Relaxed surfaces of MgNb3N4 (Cmmm)

Miller indices refer to the conventional cell with roughly a = 6.2 Å, b = 8.8 Å, c = 3.1 Å. A slab's termination, or an adsorbate's site, needn't be the most stable one. Unless it was free, the lattice is the bulk crystal's, which may come from another functional.

A (201) slab (5 Mg, 20 N and 15 Nb atoms), relaxed in r2SCAN with the first 8 atoms held:
40
Lattice="6.1778 0 0 0.0534 6.1776 0 0 0 23.6046" pbc="T T F"
Mg 0 0 11.802
Nb 3.089 0 11.802
N 1.54 1.526 11.777
N 4.684 1.507 11.802
Nb 0.027 3.089 11.802
Nb 3.116 3.089 11.802
N 1.547 4.671 11.802
N 4.692 4.651 11.828
N 4.576 4.536 7.25
N 4.574 1.47 7.321
N 1.509 4.561 7.321
N 1.466 1.454 7.413
Mg 3.029 3.003 7.377
Nb 6.113 3.025 7.577
Nb 3.078 6.087 7.577
Nb 6.132 6.079 7.614
Nb 4.716 4.675 9.528
Nb 4.651 1.436 9.585
Mg 1.569 1.555 9.612
N 6.189 3.01 9.626
N 3.1 3.073 9.618
Nb 1.476 4.638 9.585
N 3.064 6.162 9.626
N 0.065 0.065 9.724
N 6.166 6.113 13.881
N 3.168 0.015 13.979
Nb 4.755 1.539 14.02
N 3.131 3.104 13.987
N 0.043 3.167 13.979
Mg 4.663 4.622 13.992
Nb 1.58 4.741 14.02
Nb 1.515 1.502 14.077
Nb 0.1 0.099 15.991
Nb 3.154 0.091 16.027
Nb 0.118 3.153 16.027
Mg 3.202 3.175 16.228
N 4.765 4.724 16.192
N 4.722 1.616 16.284
N 1.657 4.708 16.284
N 1.655 1.641 16.355

A (010) slab (3 Mg, 12 N and 9 Nb atoms), relaxed in r2SCAN with the first 8 atoms held:
24
Lattice="3.0866 0 0 0 6.2356 0 0 0 25.7063" pbc="T T F"
Nb 0 0 11.739
N 1.543 1.595 11.739
Mg 0 3.118 11.739
N 1.543 4.641 11.739
Nb 1.543 1.559 13.914
N 0 3.118 13.861
Nb 1.543 4.677 13.914
N 0 0 13.967
Mg 0 0 7.262
N 1.543 1.602 7.287
N 1.543 4.634 7.287
Nb 0 3.118 7.533
N 0 0 9.493
Nb 1.543 1.643 9.467
Nb 1.543 4.593 9.467
N 0 3.118 9.671
Mg 0 0 16.089
N 1.543 1.52 16.107
N 1.543 4.715 16.107
Nb 0 3.118 16.225
Nb 1.543 1.645 18.138
Nb 1.543 4.59 18.138
N 0 0 18.277
N 0 3.118 18.551
